Relaxed surfaces of Bi2SeS2 (Pnma)

Miller indices refer to the conventional cell with roughly a = 11.9 Å, b = 4.0 Å, c = 11.4 Å. A slab's termination, or an adsorbate's site, needn't be the most stable one. Unless it was free, the lattice is the bulk crystal's, which may come from another functional.

A (100) slab (8 Bi, 8 S and 4 Se atoms), relaxed in r2SCAN:
20
Lattice="4.0426 0 0 0 11.3544 0 0 0 25.4621" pbc="T T F"
S 3.032 9.331 7.184
Se 1.011 6.223 7.943
Bi 1.011 10.929 7.982
S 3.032 1.531 9.162
Bi 3.032 7.518 9.252
Bi 1.011 3.643 10.025
S 1.011 9.928 10.31
Se 3.032 5.131 11.246
Bi 3.032 0.388 11.501
S 1.011 2.148 12.194
S 3.032 7.825 13.269
Bi 1.011 6.065 13.961
Se 1.011 10.808 14.216
S 3.032 4.251 15.152
Bi 3.032 9.32 15.437
Bi 1.011 1.841 16.21
S 1.011 7.208 16.3
Se 3.032 0.546 17.519
Bi 3.032 5.251 17.48
S 1.011 3.654 18.278

A (301) slab (24 Bi, 24 S and 12 Se atoms), relaxed in r2SCAN with the first 30 atoms held:
60
Lattice="4.0426 0 0 0 36.1705 0 0 0 28.44" pbc="T T F"
S 1.011 25.859 11.417
Bi 1.011 9.949 11.898
S 1.011 21.876 12.009
Bi 3.032 23.738 11.967
Bi 3.032 6.343 12.214
Bi 1.011 17.553 12.407
S 3.032 2.02 12.612
Bi 1.011 0.157 12.654
Bi 3.032 13.947 12.723
S 3.032 34.207 13.204
Bi 1.011 31.841 13.258
S 1.011 7.757 13.426
Se 3.032 10.851 13.572
Se 3.032 30.083 13.982
S 3.032 18.845 14.177
S 1.011 15.744 14.263
Se 1.011 4.506 14.458
Se 1.011 23.738 14.868
S 3.032 26.832 15.014
S 1.011 0.382 15.236
Bi 3.032 2.748 15.182
Bi 1.011 20.642 15.717
S 1.011 32.569 15.828
Bi 3.032 34.431 15.786
Bi 3.032 17.036 16.033
Bi 1.011 28.246 16.226
S 3.032 12.713 16.431
Bi 1.011 10.85 16.473
Bi 3.032 24.64 16.542
S 3.032 8.73 17.023
S 3.032 4.636 7.651
Bi 1.011 6.168 8.661
S 3.032 27.517 8.734
Bi 1.011 25.676 8.903
Se 1.011 0.91 9.317
S 3.032 23.558 9.386
Bi 1.011 21.111 9.527
Bi 3.032 2.747 9.714
Se 3.032 19.32 9.873
S 3.032 7.892 10.177
Se 1.011 30.176 10.564
S 1.011 4.774 10.785
Se 1.011 12.987 11.075
S 3.032 16.125 11.226
Bi 3.032 28.426 11.249
Bi 1.011 6.162 17.191
S 1.011 18.464 17.214
Se 3.032 21.602 17.365
S 3.032 29.815 17.655
Se 3.032 4.412 17.876
S 1.011 26.697 18.263
Se 1.011 15.269 18.567
Bi 1.011 31.842 18.726
Bi 3.032 13.478 18.913
S 1.011 11.031 19.054
Se 3.032 33.679 19.123
Bi 3.032 8.913 19.537
S 1.011 7.072 19.706
Bi 3.032 28.42 19.779
S 1.011 29.953 20.789
